Relaxed structures: Fm-3m NaI(110) on R-3m RbYS2(10-14)

4 cells of NaI(110) on 3 of RbYS2(10-14), with [1-10] along [20-2-1]; the film is strained by −1.0% and −4.9% in the plane and +2.0% along its normal. The learned potential PET-MAD placed the film on the substrate, for up to three pairs of terminations. DFT then relaxed up to 6 Å on each side of the interface, with the rest of the substrate held and the rest of the film rigid, and the same atoms of each slab alone.

The interface (32 I, 32 Na, 21 Rb, 42 S and 21 Y atoms), relaxed in r2SCAN+rVV10:
148
Lattice="0 8.9362 0 -12.1425 0 0 0 0 51.2" pbc="T T F"
S -10.117 0.532 6.835
S -6.069 0.532 6.835
S -2.022 0.532 6.835
Rb -12.137 6.787 6.794
Rb -8.089 6.787 6.794
Rb -4.042 6.787 6.794
Y -8.095 2.256 7.27
Y -4.048 2.256 7.27
Y 0 2.256 7.27
S -10.117 4.167 7.259
S -6.07 4.167 7.259
S -2.022 4.167 7.259
S -8.094 2.355 9.909
S -4.047 2.355 9.909
S 0 2.355 9.909
Y -10.12 4.265 10.018
Y -6.072 4.265 10.018
Y -2.024 4.265 10.018
Rb -10.117 8.656 10.01
Rb -6.069 8.656 10.01
Rb -2.022 8.656 10.01
S -8.095 6.103 10.231
S -4.048 6.103 10.231
S 0 6.103 10.231
S -10.119 4.202 12.799
S -6.071 4.202 12.799
S -2.024 4.202 12.799
Rb -8.095 1.603 13.022
Rb -4.047 1.603 13.022
Rb 0 1.603 13.022
Y -8.095 6.071 13.022
Y -4.047 6.071 13.022
Y 0 6.071 13.022
S -10.119 7.941 13.246
S -6.071 7.941 13.246
S -2.024 7.941 13.246
S -8.095 6.035 15.786
S -4.047 6.035 15.786
S 0 6.035 15.786
Rb -10.119 3.437 16.01
Rb -6.071 3.437 16.01
Rb -2.024 3.437 16.01
Y -10.119 7.905 16.01
Y -6.071 7.905 16.01
Y -2.024 7.905 16.01
S -8.095 0.838 16.234
S -4.047 0.838 16.234
S 0 0.838 16.234
S -10.119 7.868 18.774
S -6.071 7.868 18.774
S -2.024 7.868 18.774
Y -8.095 0.802 18.998
Y -4.047 0.802 18.998
Y 0 0.802 18.998
Rb -8.095 5.27 18.998
Rb -4.047 5.27 18.998
Rb 0 5.27 18.998
S -10.119 2.671 19.221
S -6.071 2.671 19.221
S -2.024 2.671 19.221
S -8.088 0.755 21.764
S -4.038 0.762 21.797
S -0.014 0.759 21.776
Y -10.127 2.597 21.935
Rb -10.13 7.121 21.885
Y -6.055 2.605 22
Y -2.029 2.618 22.039
S -8.069 4.503 22.038
S -0.027 4.5 22.137
Rb -6.061 7.138 22.06
Rb -2.02 7.131 22.12
S -4.04 4.508 22.289
S -10.085 2.644 24.612
Y -8.147 4.56 24.647
S -6.151 2.656 24.75
Y -12.046 4.546 24.799
S -1.968 2.661 24.857
S -10.092 6.324 24.929
Y -4.076 4.51 25.017
Rb -8.189 0.094 25.122
Rb -12.038 0.088 25.154
Rb -4.072 0.106 25.215
S -6.17 6.279 25.331
S -1.954 6.247 25.455
Na -7.174 6.988 27.904
I -4.412 3.57 28.132
I -10.522 3.69 28.125
Na -1.367 7.173 28.058
Na -1.419 3.182 28.254
I -10.311 8.097 28.267
Na -7.446 3.151 28.496
I -4.343 7.998 28.524
I -1.312 1.081 30.505
Na -10.432 1.278 30.526
Na -10.444 5.796 30.499
I -7.391 1.075 30.633
I -7.409 5.517 30.582
I -1.33 5.496 30.592
Na -4.36 5.684 30.615
Na -4.351 1.219 30.661
Na -7.402 3.31 32.922
Na -1.309 3.292 32.895
I -10.429 3.413 32.867
I -4.354 3.4 32.89
Na -7.404 7.808 32.912
I -4.361 7.847 32.937
Na -1.325 7.817 32.873
I -10.438 7.868 32.886
Na -10.431 1.132 35.205
I -7.396 1.132 35.205
Na -4.36 1.132 35.205
I -1.324 1.132 35.205
Na -10.431 5.6 35.205
I -7.396 5.6 35.205
Na -4.36 5.6 35.205
I -1.324 5.6 35.205
I -10.431 3.366 37.505
Na -7.396 3.366 37.505
I -4.36 3.366 37.505
Na -1.324 3.366 37.505
I -10.431 7.834 37.505
Na -7.396 7.834 37.505
I -4.36 7.834 37.505
Na -1.324 7.834 37.505
Na -10.431 1.132 39.806
I -7.396 1.132 39.806
Na -4.36 1.132 39.806
I -1.324 1.132 39.806
Na -10.431 5.6 39.806
I -7.396 5.6 39.806
Na -4.36 5.6 39.806
I -1.324 5.6 39.806
I -10.431 3.367 42.039
I -4.359 3.367 42.039
I -10.431 7.835 42.039
I -4.359 7.835 42.039
Na -7.395 3.367 42.209
Na -1.324 3.367 42.209
Na -7.395 7.835 42.209
Na -1.324 7.835 42.209
Na -10.436 1.135 44.147
Na -4.365 1.135 44.147
Na -10.436 5.604 44.147
Na -4.365 5.604 44.147
I -7.399 1.128 44.481
I -1.327 1.128 44.481
I -7.399 5.596 44.481
I -1.327 5.596 44.481

The strained slab of Fm-3m NaI(110) alone (32 I and 32 Na atoms), relaxed in r2SCAN+rVV10:
64
Lattice="0 8.9362 0 -12.1425 0 0 0 0 30.24" pbc="T T F"
I -10.43 3.346 7
I -4.358 3.347 6.995
I -10.429 7.816 6.998
I -4.359 7.814 6.997
Na -7.397 3.356 7.363
Na -1.323 3.355 7.363
Na -7.397 7.821 7.363
Na -1.325 7.824 7.363
Na -10.426 1.112 9.245
Na -4.355 1.114 9.237
Na -10.427 5.583 9.242
Na -4.356 5.585 9.24
I -7.391 1.119 9.473
I -1.322 1.119 9.473
I -7.392 5.585 9.474
I -1.321 5.588 9.473
I -10.427 3.348 11.656
Na -1.321 3.35 11.742
Na -7.392 3.35 11.742
I -4.356 3.35 11.657
I -10.428 7.817 11.654
Na -7.394 7.818 11.744
I -4.357 7.817 11.657
Na -1.325 7.819 11.744
Na -10.426 1.113 13.969
I -7.39 1.113 13.969
Na -4.355 1.113 13.969
I -1.319 1.113 13.969
Na -10.426 5.582 13.969
I -7.39 5.582 13.969
Na -4.355 5.582 13.969
I -1.319 5.582 13.969
I -10.426 3.348 16.27
Na -7.39 3.348 16.27
I -4.355 3.348 16.27
Na -1.319 3.348 16.27
I -10.426 7.816 16.27
Na -7.39 7.816 16.27
I -4.355 7.816 16.27
Na -1.319 7.816 16.27
Na -10.426 1.113 18.57
I -7.39 1.113 18.57
Na -4.355 1.113 18.57
I -1.319 1.113 18.57
Na -10.426 5.582 18.57
I -7.39 5.582 18.57
Na -4.355 5.582 18.57
I -1.319 5.582 18.57
I -10.426 3.349 20.803
I -4.354 3.349 20.803
I -10.426 7.817 20.803
I -4.354 7.817 20.803
Na -7.39 3.349 20.974
Na -1.319 3.349 20.974
Na -7.39 7.817 20.974
Na -1.319 7.817 20.974
Na -10.431 1.117 22.911
Na -4.359 1.117 22.911
Na -10.431 5.585 22.911
Na -4.359 5.585 22.911
I -7.394 1.11 23.245
I -1.322 1.11 23.245
I -7.394 5.578 23.245
I -1.322 5.578 23.245
